Relaxed surfaces of IrGeAs (Pmn21)

Miller indices refer to the conventional cell with roughly a = 2.9 Å, b = 5.6 Å, c = 6.3 Å. A slab's termination, or an adsorbate's site, needn't be the most stable one. Unless it was free, the lattice is the bulk crystal's, which may come from another functional.

A (110) slab (6 As, 6 Ge and 6 Ir atoms), relaxed in RPBE:
18
Lattice="6.3468 0 0 0 6.3693 0 0 0 20.4854" pbc="T T F"
As 4 3.386 7.032
Ge 5.411 0.232 7.393
Ir 6.226 2.512 7.728
Ir 3.215 5.609 7.726
Ge 2.261 1.601 7.834
As 0.837 4.805 7.833
As 4.058 4.857 9.843
Ge 5.486 1.758 9.933
Ir 0.052 4.12 10.154
Ir 3.225 0.767 10.331
As 0.885 0.03 10.642
Ge 2.313 3.129 10.552
As 4.01 0.082 12.653
Ge 5.434 3.286 12.652
Ir 3.053 2.375 12.757
Ir 0.041 5.647 12.759
Ge 2.238 4.655 13.092
As 0.827 1.501 13.454

A (110) slab with H added as an adsorbate (6 As, 6 Ge, 1 H and 6 Ir atoms), relaxed in RPBE with the first 10 atoms held:
19
Lattice="6.3468 0 0 0 6.3693 0 0 0 20.4854" pbc="T T F"
As 4 3.386 5.782
Ge 5.411 0.232 6.143
Ir 6.226 2.512 6.478
Ir 3.215 5.609 6.476
Ge 2.261 1.601 6.584
As 0.837 4.805 6.583
As 4.058 4.857 8.593
Ge 5.486 1.758 8.683
Ir 0.052 4.12 8.904
Ir 3.225 0.767 9.081
Ge 2.32 3.121 9.301
As 0.887 0.035 9.378
As 4.032 0.036 11.441
Ge 5.48 3.228 11.378
Ir 0.052 5.584 11.477
Ir 3.124 2.301 11.596
Ge 2.263 4.595 11.77
As 0.815 1.426 12.142
H 3.404 2.507 13.174

A (110) slab with H added as an adsorbate (6 As, 6 Ge, 1 H and 6 Ir atoms), relaxed in RPBE with the first 10 atoms held:
19
Lattice="6.3468 0 0 0 6.3693 0 0 0 20.4854" pbc="T T F"
As 4 3.386 5.782
Ge 5.411 0.232 6.143
Ir 6.226 2.512 6.478
Ir 3.215 5.609 6.476
Ge 2.261 1.601 6.584
As 0.837 4.805 6.583
As 4.058 4.857 8.593
Ge 5.486 1.758 8.683
Ir 0.052 4.12 8.904
Ir 3.225 0.767 9.081
Ge 2.322 3.135 9.318
As 0.895 0.02 9.383
Ge 5.429 3.357 11.326
As 4.006 0.154 11.434
Ir 3.105 2.477 11.53
Ir 0.033 5.698 11.504
Ge 2.246 4.742 11.87
As 0.809 1.63 12.224
H 0.576 1.757 13.738
